Relaxed structures: C2/m CuAl(10-1) on P63mc CdS(10-10)

2 cells of CuAl(10-1) on 3 of CdS(10-10), with [010] along [1-210]; the film is strained by +3.5% and +2.1% in the plane and −1.9% along its normal. The learned potential PET-MAD placed the film on the substrate, for up to three pairs of terminations. DFT then relaxed up to 6 Å on each side of the interface, with the rest of the substrate held and the rest of the film rigid, and the same atoms of each slab alone.

The interface (40 Al, 36 Cd, 40 Cu and 36 S atoms), relaxed in r2SCAN+rVV10:
152
Lattice="4.1492 0 0 0 20.2823 0 0 0 48" pbc="T T F"
S 2.075 4.019 7.254
S 2.075 10.78 7.254
S 2.075 17.541 7.254
Cd 2.078 6.305 8.005
Cd 2.078 13.066 8.005
Cd 2.078 19.826 8.005
Cd 0 3.365 8.494
Cd 0 10.125 8.494
Cd 0 16.886 8.494
S 0.002 0.775 8.642
S 0.002 7.536 8.642
S 0.002 14.296 8.642
S 0 4.176 10.959
S 0 10.937 10.959
S 0 17.698 10.959
Cd 0 6.713 11.062
Cd 0 13.474 11.062
Cd 0 20.235 11.062
S 2.075 0.842 12.186
Cd 2.075 3.383 12.186
S 2.075 7.603 12.186
Cd 2.075 10.144 12.186
S 2.075 14.364 12.186
Cd 2.075 16.905 12.186
Cd 2.075 0.003 14.581
S 2.075 4.223 14.581
Cd 2.075 6.763 14.581
S 2.075 10.984 14.581
Cd 2.075 13.524 14.581
S 2.075 17.744 14.581
S 0 0.842 15.779
Cd 0 3.383 15.779
S 0 7.603 15.779
Cd 0 10.144 15.779
S 0 14.364 15.779
Cd 0 16.905 15.779
Cd 0 0.003 18.175
S 0 4.223 18.175
Cd 0 6.763 18.175
S 0 10.984 18.175
Cd 0 13.524 18.175
S 0 17.744 18.175
S 2.075 0.842 19.372
Cd 2.075 3.383 19.372
S 2.075 7.603 19.372
Cd 2.075 10.144 19.372
S 2.075 14.364 19.372
Cd 2.075 16.905 19.372
Cd 2.075 0.003 21.768
S 2.075 4.223 21.768
Cd 2.075 6.763 21.768
S 2.075 10.984 21.768
Cd 2.075 13.524 21.768
S 2.075 17.744 21.768
Cd 4.142 3.312 22.868
S 4.136 7.661 22.865
S 4.134 0.787 22.99
Cd 4.141 10.184 22.982
S 4.12 14.395 22.985
Cd 4.148 16.966 23.034
S 0.157 4.439 25.111
Cd 3.846 13.276 25.213
Cd 4.031 6.941 25.259
S 0.351 10.861 25.378
S 0.486 17.741 25.443
Cd 4.107 20.243 25.415
S 2.006 1.121 26.336
Cd 2.279 3.863 26.401
S 1.956 7.777 26.454
S 1.762 14.014 26.582
Cd 2.742 17.081 26.944
Cd 2.67 10.205 27.016
Al 1.541 12.392 28.245
Al 1.576 2.001 28.392
Cu 1.546 15.156 28.552
Cu 1.56 4.723 28.71
Al 1.61 7.383 28.715
Al 3.636 3.683 29.352
Cu 3.612 11.412 29.408
Cu 3.604 16.353 29.44
Al 1.518 17.686 29.376
Cu 3.687 6.155 29.486
Cu 3.659 8.725 29.579
Al 3.638 13.891 29.579
Cu 3.606 18.985 29.671
Cu 3.648 1.312 29.823
Al 1.551 10.063 30.15
Al 1.553 0.009 30.326
Cu 1.585 2.756 30.721
Cu 1.575 12.84 30.652
Al 1.611 5.362 30.969
Al 1.551 15.409 30.959
Al 3.637 7.261 31.633
Al 3.594 17.387 31.637
Cu 3.616 10.016 31.737
Cu 3.621 20.092 31.891
Al 3.636 2.564 32.192
Al 3.631 12.675 32.175
Cu 1.546 11.318 32.749
Cu 1.553 1.173 32.759
Al 1.539 8.895 32.826
Cu 1.558 13.923 32.937
Al 1.539 19.014 32.891
Cu 1.55 3.806 32.971
Cu 1.547 6.48 33.112
Cu 1.528 16.58 33.111
Al 3.615 5.092 33.663
Al 3.615 15.233 33.663
Cu 3.615 7.816 34.02
Cu 3.615 17.958 34.02
Al 3.613 0.316 34.239
Al 3.613 10.457 34.239
Al 1.541 2.273 34.948
Al 1.541 12.415 34.948
Cu 1.54 4.916 35.166
Cu 1.54 15.057 35.166
Al 1.539 7.64 35.526
Al 1.539 17.781 35.526
Cu 3.613 6.25 36.042
Cu 3.613 16.391 36.042
Cu 3.613 8.929 36.199
Cu 3.613 19.07 36.199
Cu 3.616 1.429 36.408
Al 3.616 3.847 36.35
Cu 3.616 11.571 36.408
Al 3.616 13.988 36.35
Al 1.541 0.022 37.003
Al 1.541 10.163 37.003
Cu 1.54 2.718 37.34
Cu 1.54 12.86 37.34
Al 1.538 5.482 37.54
Al 1.538 15.623 37.54
Al 3.614 7.462 38.175
Al 3.614 17.603 38.175
Cu 3.615 9.995 38.429
Cu 3.615 20.136 38.429
Al 3.615 2.55 38.979
Al 3.615 12.691 38.979
Cu 1.54 1.25 39.497
Cu 1.54 3.926 39.489
Cu 1.54 11.391 39.497
Cu 1.54 14.067 39.489
Cu 1.542 6.547 39.715
Cu 1.542 16.688 39.715
Al 1.541 8.987 39.835
Al 1.541 19.128 39.835
Al 3.616 5.237 39.91
Al 3.616 15.379 39.91
Cu 3.616 7.876 40.519
Cu 3.616 18.017 40.519
Al 3.613 0.329 40.82
Al 3.613 10.471 40.82

The strained slab of C2/m CuAl(10-1) alone (40 Al and 40 Cu atoms), relaxed in r2SCAN+rVV10:
80
Lattice="4.1492 0 0 0 20.2823 0 0 0 25.6" pbc="T T F"
Al 1.521 2.235 6.518
Al 1.521 12.376 6.518
Cu 1.52 4.821 6.802
Cu 1.52 14.963 6.802
Al 1.52 7.452 7.354
Al 1.52 17.593 7.354
Al 3.595 3.708 7.489
Al 3.595 13.849 7.489
Cu 3.595 6.16 7.628
Cu 3.595 16.302 7.628
Cu 3.595 8.77 7.838
Cu 3.595 18.911 7.838
Cu 3.595 1.309 7.865
Cu 3.595 11.45 7.865
Al 1.52 0.012 8.38
Al 1.52 10.153 8.38
Cu 1.52 2.709 8.93
Cu 1.52 12.85 8.93
Al 1.521 5.269 9.156
Al 1.521 15.41 9.156
Al 3.596 7.201 9.816
Al 3.596 17.342 9.816
Cu 3.595 9.964 10.014
Cu 3.595 20.105 10.014
Al 3.595 2.528 10.341
Al 3.595 12.669 10.341
Cu 1.52 1.144 10.96
Al 1.52 8.861 11.038
Cu 1.52 11.285 10.96
Al 1.52 19.002 11.038
Cu 1.521 3.782 11.158
Cu 1.521 13.924 11.158
Cu 1.521 6.443 11.311
Cu 1.521 16.584 11.311
Al 3.596 5.076 11.852
Al 3.596 15.217 11.852
Cu 3.595 7.801 12.21
Cu 3.595 17.942 12.21
Al 3.594 0.3 12.429
Al 3.594 10.441 12.429
Al 1.522 2.257 13.137
Al 1.522 12.399 13.137
Cu 1.521 4.9 13.356
Cu 1.521 15.041 13.356
Al 1.52 7.624 13.716
Al 1.52 17.765 13.716
Cu 3.594 6.234 14.231
Cu 3.594 16.375 14.231
Cu 3.594 8.913 14.389
Cu 3.594 19.054 14.389
Al 3.597 3.831 14.54
Al 3.597 13.972 14.54
Cu 3.597 1.413 14.597
Cu 3.597 11.555 14.597
Al 1.522 0.006 15.192
Al 1.522 10.147 15.192
Cu 1.521 2.703 15.53
Cu 1.521 12.844 15.53
Al 1.519 5.466 15.729
Al 1.519 15.607 15.729
Al 3.595 7.446 16.364
Al 3.595 17.587 16.364
Cu 3.596 9.979 16.618
Cu 3.596 20.12 16.618
Al 3.596 2.534 17.168
Al 3.596 12.675 17.168
Cu 1.52 1.234 17.686
Cu 1.521 3.91 17.679
Cu 1.52 11.375 17.686
Cu 1.521 14.051 17.679
Cu 1.522 6.531 17.904
Cu 1.522 16.672 17.904
Al 1.522 8.971 18.024
Al 1.522 19.112 18.024
Al 3.597 5.221 18.099
Al 3.597 15.363 18.099
Cu 3.597 7.86 18.708
Cu 3.597 18.001 18.708
Al 3.594 0.313 19.009
Al 3.594 10.455 19.009

The interface (40 Al, 36 Cd, 40 Cu and 36 S atoms), relaxed in r2SCAN+rVV10:
152
Lattice="4.1492 0 0 0 20.2823 0 0 0 48" pbc="T T F"
S 2.075 4.019 7.234
S 2.075 10.78 7.234
S 2.075 17.541 7.234
Cd 2.078 6.305 7.986
Cd 2.078 13.066 7.986
Cd 2.078 19.826 7.986
Cd 0 3.365 8.474
Cd 0 10.125 8.474
Cd 0 16.886 8.474
S 0.002 0.775 8.623
S 0.002 7.536 8.623
S 0.002 14.296 8.623
S 0 4.176 10.94
S 0 10.937 10.94
S 0 17.698 10.94
Cd 0 6.713 11.042
Cd 0 13.474 11.042
Cd 0 20.235 11.042
S 2.075 0.842 12.166
Cd 2.075 3.383 12.166
S 2.075 7.603 12.166
Cd 2.075 10.144 12.166
S 2.075 14.364 12.166
Cd 2.075 16.905 12.166
Cd 2.075 0.003 14.562
S 2.075 4.223 14.562
Cd 2.075 6.763 14.562
S 2.075 10.984 14.562
Cd 2.075 13.524 14.562
S 2.075 17.744 14.562
S 0 0.842 15.76
Cd 0 3.383 15.76
S 0 7.603 15.76
Cd 0 10.144 15.76
S 0 14.364 15.76
Cd 0 16.905 15.76
Cd 0 0.003 18.155
S 0 4.223 18.155
Cd 0 6.763 18.155
S 0 10.984 18.155
Cd 0 13.524 18.155
S 0 17.744 18.155
S 2.075 0.842 19.353
Cd 2.075 3.383 19.353
S 2.075 7.603 19.353
Cd 2.075 10.144 19.353
S 2.075 14.364 19.353
Cd 2.075 16.905 19.353
Cd 2.075 0.003 21.749
S 2.075 4.223 21.749
Cd 2.075 6.763 21.749
S 2.075 10.984 21.749
Cd 2.075 13.524 21.749
S 2.075 17.744 21.749
Cd 4.139 3.307 22.821
S 4.111 14.362 22.881
S 0.018 0.81 22.98
S 0.034 7.607 23.019
Cd 0.008 10.158 22.995
Cd 0.003 16.914 22.953
S 0.418 4.325 25.093
Cd 3.604 13.223 25.113
S 0.079 17.876 25.285
Cd 0.323 0.111 25.435
Cd 0.38 6.86 25.425
S 3.599 10.729 25.445
S 1.516 14.353 26.059
Cd 2.505 3.635 26.43
S 2.416 1.03 26.582
Cd 2.103 17.285 26.655
S 2.492 7.324 26.947
Cd 1.362 10.435 27.096
Al 0.988 14.135 28.209
Al 0.443 3.803 28.257
Al 2.547 5.655 28.605
Cu 2.683 8.741 28.809
Al 2.918 15.991 28.83
Al 2.642 0.985 28.955
Cu 2.749 18.596 28.985
Al 2.725 11.349 29.376
Cu 0.622 9.994 29.731
Cu 0.593 20.029 29.829
Al 0.697 17.649 29.89
Cu 0.557 2.205 29.966
Al 0.575 7.614 29.977
Cu 0.647 12.558 29.977
Cu 0.536 5.199 30.171
Cu 0.72 15.274 30.302
Al 2.632 3.577 30.608
Al 2.744 13.851 30.672
Cu 2.642 6.521 30.98
Cu 2.748 16.659 31.143
Al 2.669 9.105 31.243
Al 2.688 19.276 31.288
Al 0.61 0.806 32.003
Al 0.642 10.994 31.953
Cu 0.589 3.512 32.159
Cu 0.64 13.64 32.225
Al 0.595 6.292 32.573
Al 0.643 16.451 32.664
Cu 2.675 4.907 33.087
Cu 2.702 15.04 33.142
Al 2.682 2.478 33.24
Cu 2.679 7.559 33.263
Al 2.702 12.612 33.281
Cu 2.71 17.707 33.319
Cu 2.701 10.186 33.443
Cu 2.693 0.066 33.478
Al 0.622 8.831 34.011
Al 0.622 18.972 34.011
Cu 0.621 1.415 34.369
Cu 0.621 11.556 34.369
Al 0.619 4.056 34.588
Al 0.619 14.197 34.588
Al 2.697 6.013 35.296
Al 2.697 16.154 35.296
Cu 2.695 8.655 35.515
Cu 2.695 18.796 35.515
Al 2.695 1.238 35.875
Al 2.695 11.379 35.875
Cu 0.62 9.995 36.372
Cu 0.62 20.137 36.372
Cu 0.619 2.549 36.57
Cu 0.619 12.69 36.57
Al 0.622 7.59 36.681
Al 0.622 17.731 36.681
Cu 0.622 5.143 36.802
Cu 0.622 15.284 36.802
Al 2.697 3.72 37.376
Al 2.697 13.861 37.376
Cu 2.695 6.536 37.61
Cu 2.695 16.677 37.61
Al 2.693 9.223 37.887
Al 2.693 19.365 37.887
Al 0.619 1.067 38.491
Al 0.619 11.208 38.491
Cu 0.621 3.591 39.003
Cu 0.621 13.732 39.003
Al 0.621 6.264 39.28
Al 0.621 16.405 39.28
Cu 2.695 4.975 39.546
Cu 2.695 15.116 39.546
Cu 2.696 7.623 39.812
Cu 2.696 17.764 39.812
Cu 2.697 0.115 40.065
Al 2.696 2.583 40.132
Cu 2.697 10.256 40.065
Al 2.696 12.725 40.132
Al 0.622 8.928 40.193
Al 0.622 19.07 40.193
Cu 0.622 1.343 40.806
Cu 0.622 11.485 40.806

The strained slab of C2/m CuAl(10-1) alone (40 Al and 40 Cu atoms), relaxed in r2SCAN+rVV10:
80
Lattice="4.1492 0 0 0 20.2823 0 0 0 25.92" pbc="T T F"
Al 0.634 4.081 6.653
Al 0.632 14.222 6.653
Al 2.71 5.901 7.057
Al 2.709 16.043 7.057
Cu 2.711 8.516 7.443
Cu 2.71 18.658 7.443
Al 2.71 1.028 7.919
Al 2.71 11.169 7.919
Al 0.636 7.429 8.094
Al 0.636 17.571 8.094
Cu 0.636 9.873 8.275
Cu 0.636 20.015 8.275
Cu 0.636 2.351 8.376
Cu 0.636 12.492 8.376
Cu 0.636 5.12 8.856
Cu 0.636 15.262 8.855
Al 2.711 3.707 9.04
Al 2.711 13.848 9.039
Cu 2.711 6.476 9.531
Cu 2.711 16.617 9.531
Al 2.71 9.023 9.793
Al 2.711 19.164 9.793
Al 0.637 0.819 10.428
Al 0.636 10.96 10.428
Cu 0.636 3.446 10.68
Cu 0.636 13.588 10.68
Al 0.636 6.338 11.08
Al 0.636 16.479 11.079
Cu 2.711 4.885 11.571
Cu 2.711 15.026 11.571
Al 2.711 2.457 11.715
Al 2.711 12.599 11.715
Cu 2.712 7.539 11.786
Cu 2.712 17.68 11.786
Cu 2.712 0.047 11.942
Cu 2.712 10.189 11.942
Al 0.638 8.821 12.475
Al 0.638 18.962 12.475
Cu 0.637 1.405 12.833
Cu 0.637 11.546 12.833
Al 0.635 4.046 13.052
Al 0.635 14.187 13.052
Al 2.713 6.003 13.76
Al 2.713 16.144 13.76
Cu 2.712 8.645 13.979
Cu 2.712 18.787 13.979
Al 2.711 1.228 14.339
Al 2.711 11.37 14.339
Cu 0.636 9.986 14.836
Cu 0.636 20.127 14.836
Cu 0.635 2.539 15.034
Cu 0.635 12.68 15.034
Al 0.638 7.58 15.145
Al 0.638 17.721 15.145
Cu 0.638 5.133 15.265
Cu 0.638 15.274 15.265
Al 2.713 3.71 15.84
Al 2.713 13.851 15.84
Cu 2.711 6.526 16.074
Cu 2.711 16.667 16.074
Al 2.709 9.214 16.351
Al 2.709 19.355 16.351
Al 0.635 1.057 16.955
Al 0.635 11.198 16.955
Cu 0.637 3.581 17.466
Cu 0.637 13.722 17.466
Al 0.637 6.254 17.744
Al 0.637 16.395 17.744
Cu 2.712 4.965 18.01
Cu 2.712 15.106 18.01
Cu 2.712 7.613 18.276
Cu 2.712 17.754 18.276
Cu 2.713 0.105 18.529
Cu 2.713 10.246 18.529
Al 2.712 2.574 18.596
Al 2.712 12.715 18.596
Al 0.638 8.919 18.657
Al 0.638 19.06 18.657
Cu 0.638 1.333 19.27
Cu 0.638 11.475 19.27

The interface (40 Al, 36 Cd, 40 Cu and 36 S atoms), relaxed in r2SCAN+rVV10:
152
Lattice="4.1492 0 0 0 20.2823 0 0 0 48" pbc="T T F"
S 2.075 4.019 7.26
S 2.075 10.78 7.26
S 2.075 17.541 7.26
Cd 2.078 6.305 8.012
Cd 2.078 13.066 8.012
Cd 2.078 19.826 8.012
Cd 0 3.365 8.5
Cd 0 10.125 8.5
Cd 0 16.886 8.5
S 0.002 0.775 8.648
S 0.002 7.536 8.648
S 0.002 14.296 8.648
S 0 4.176 10.965
S 0 10.937 10.965
S 0 17.698 10.965
Cd 0 6.713 11.068
Cd 0 13.474 11.068
Cd 0 20.235 11.068
S 2.075 0.842 12.192
Cd 2.075 3.383 12.192
S 2.075 7.603 12.192
Cd 2.075 10.144 12.192
S 2.075 14.364 12.192
Cd 2.075 16.905 12.192
Cd 2.075 0.003 14.587
S 2.075 4.223 14.587
Cd 2.075 6.763 14.587
S 2.075 10.984 14.587
Cd 2.075 13.524 14.587
S 2.075 17.744 14.587
S 0 0.842 15.785
Cd 0 3.383 15.785
S 0 7.603 15.785
Cd 0 10.144 15.785
S 0 14.364 15.785
Cd 0 16.905 15.785
Cd 0 0.003 18.181
S 0 4.223 18.181
Cd 0 6.763 18.181
S 0 10.984 18.181
Cd 0 13.524 18.181
S 0 17.744 18.181
S 2.075 0.842 19.379
Cd 2.075 3.383 19.379
S 2.075 7.603 19.379
Cd 2.075 10.144 19.379
S 2.075 14.364 19.379
Cd 2.075 16.905 19.379
Cd 2.075 0.003 21.774
S 2.075 4.223 21.774
Cd 2.075 6.763 21.774
S 2.075 10.984 21.774
Cd 2.075 13.524 21.774
S 2.075 17.744 21.774
Cd 0 3.365 22.942
S 0 14.368 22.916
Cd 0 16.881 22.9
S 4.149 0.829 22.968
S 0 7.574 23.018
Cd 0 10.144 22.99
Cd 4.144 13.501 25.281
S 4.136 17.727 25.283
S 4.141 4.087 25.366
Cd 4.147 6.615 25.352
S 4.148 10.981 25.351
Cd 4.139 20.275 25.355
S 2.069 14.231 26.521
Cd 2.061 16.796 26.459
S 2.072 7.921 26.611
S 2.064 0.592 26.672
Cd 2.066 3.324 26.757
Cd 2.074 10.917 26.838
Cu 4.129 7.53 27.927
Cu 4.134 17.827 28.07
Al 2.059 19.267 28.549
Al 4.13 5.065 28.771
Cu 2.053 6.445 28.932
Al 2.056 8.947 28.932
Cu 2.058 13.921 28.896
Al 4.133 15.365 29.046
Cu 2.058 1.337 29.147
Cu 2.058 16.807 29.059
Cu 2.056 3.889 29.208
Cu 2.058 11.322 29.365
Al 4.133 12.617 29.677
Al 4.132 2.508 29.774
Cu 4.133 20.17 29.867
Cu 4.132 9.972 30.039
Al 4.13 7.472 30.355
Al 4.132 17.701 30.439
Al 2.058 5.47 31.1
Al 2.059 15.591 31.073
Cu 2.058 2.727 31.323
Cu 2.058 12.917 31.25
Al 2.059 0.02 31.402
Al 2.058 10.131 31.632
Cu 4.133 1.391 32.197
Cu 4.132 11.546 32.157
Al 4.133 3.833 32.307
Al 4.133 13.997 32.26
Cu 4.133 19.137 32.35
Cu 4.133 8.917 32.379
Cu 4.133 6.261 32.505
Cu 4.133 16.417 32.558
Al 2.059 17.831 33.035
Al 2.059 7.655 33.076
Cu 2.059 4.909 33.442
Cu 2.059 15.05 33.442
Al 2.057 2.268 33.661
Al 2.057 12.409 33.661
Al 4.135 0.311 34.369
Al 4.135 10.452 34.369
Cu 4.134 7.81 34.588
Cu 4.134 17.951 34.588
Al 4.133 5.086 34.948
Al 4.133 15.227 34.948
Cu 2.058 6.483 35.548
Cu 2.058 16.625 35.548
Cu 2.058 3.818 35.638
Cu 2.058 13.959 35.638
Al 2.061 8.875 35.704
Al 2.061 19.017 35.704
Cu 2.06 1.155 35.858
Cu 2.06 11.296 35.858
Al 4.135 2.608 36.366
Al 4.135 12.749 36.366
Cu 4.134 9.875 36.721
Cu 4.134 20.016 36.721
Al 4.132 7.253 37.004
Al 4.132 17.394 37.004
Al 2.06 5.282 37.647
Al 2.06 15.423 37.647
Cu 2.057 2.745 37.896
Cu 2.057 12.886 37.896
Al 2.061 10.106 38.353
Al 2.061 20.247 38.353
Cu 4.133 1.382 38.585
Cu 4.133 11.523 38.585
Cu 4.136 8.775 39.035
Cu 4.136 18.916 39.035
Cu 4.137 6.14 39.165
Cu 4.137 16.281 39.165
Al 4.136 3.694 39.292
Al 4.136 13.835 39.292
Al 2.062 7.463 39.485
Al 2.062 17.605 39.485
Cu 2.062 4.767 39.98
Cu 2.062 14.908 39.98
Al 2.063 2.14 40.355
Al 2.063 12.281 40.355
Al 4.142 0.358 40.8
Al 4.142 10.499 40.8

The strained slab of C2/m CuAl(10-1) alone (40 Al and 40 Cu atoms), relaxed in r2SCAN+rVV10:
80
Lattice="4.1492 0 0 0 20.2823 0 0 0 25.92" pbc="T T F"
Cu 4.132 7.742 6.622
Cu 4.132 17.881 6.622
Al 4.132 5.181 7.106
Al 4.132 15.322 7.108
Al 2.057 8.927 7.33
Al 2.057 19.068 7.33
Cu 2.057 6.49 7.351
Cu 2.058 16.631 7.351
Cu 2.057 3.898 7.576
Cu 2.057 14.039 7.577
Cu 2.057 1.233 7.871
Cu 2.057 11.375 7.871
Al 4.132 2.539 8.139
Al 4.132 12.68 8.139
Cu 4.132 9.995 8.402
Cu 4.132 20.136 8.402
Al 4.13 7.442 8.925
Al 4.129 17.585 8.925
Al 2.057 5.501 9.549
Al 2.056 15.643 9.549
Cu 2.057 2.804 9.79
Cu 2.057 12.944 9.791
Al 2.057 10.112 10.05
Al 2.057 20.253 10.05
Cu 4.132 1.392 10.617
Cu 4.132 11.533 10.618
Al 4.131 3.864 10.724
Al 4.131 14.006 10.723
Cu 4.132 8.953 10.853
Cu 4.132 19.095 10.854
Cu 4.132 6.267 11.064
Cu 4.132 16.408 11.063
Al 2.057 7.655 11.535
Al 2.057 17.797 11.536
Cu 2.058 4.907 11.925
Cu 2.058 15.048 11.925
Al 2.056 2.266 12.144
Al 2.056 12.407 12.144
Al 4.133 0.309 12.852
Al 4.133 10.45 12.852
Cu 4.132 7.807 13.071
Cu 4.132 17.948 13.071
Al 4.132 5.083 13.431
Al 4.132 15.224 13.431
Cu 2.056 6.481 14.031
Cu 2.056 16.622 14.031
Cu 2.056 3.815 14.121
Cu 2.056 13.956 14.121
Al 2.059 8.873 14.187
Al 2.059 19.014 14.187
Cu 2.059 1.153 14.342
Cu 2.059 11.294 14.342
Al 4.133 2.605 14.849
Al 4.133 12.746 14.849
Cu 4.133 9.872 15.205
Cu 4.133 20.013 15.205
Al 4.131 7.25 15.488
Al 4.131 17.392 15.488
Al 2.059 5.279 16.13
Al 2.059 15.42 16.13
Cu 2.056 2.743 16.38
Cu 2.056 12.884 16.38
Al 2.059 10.103 16.837
Al 2.059 20.244 16.837
Cu 4.131 1.379 17.068
Cu 4.131 11.521 17.068
Cu 4.134 8.773 17.518
Cu 4.134 18.914 17.518
Cu 4.136 6.137 17.648
Cu 4.136 16.279 17.648
Al 4.134 3.691 17.776
Al 4.134 13.832 17.776
Al 2.06 7.461 17.968
Al 2.06 17.602 17.968
Cu 2.06 4.764 18.463
Cu 2.06 14.905 18.463
Al 2.062 2.137 18.839
Al 2.062 12.278 18.839
Al 4.141 0.356 19.283
Al 4.141 10.497 19.283
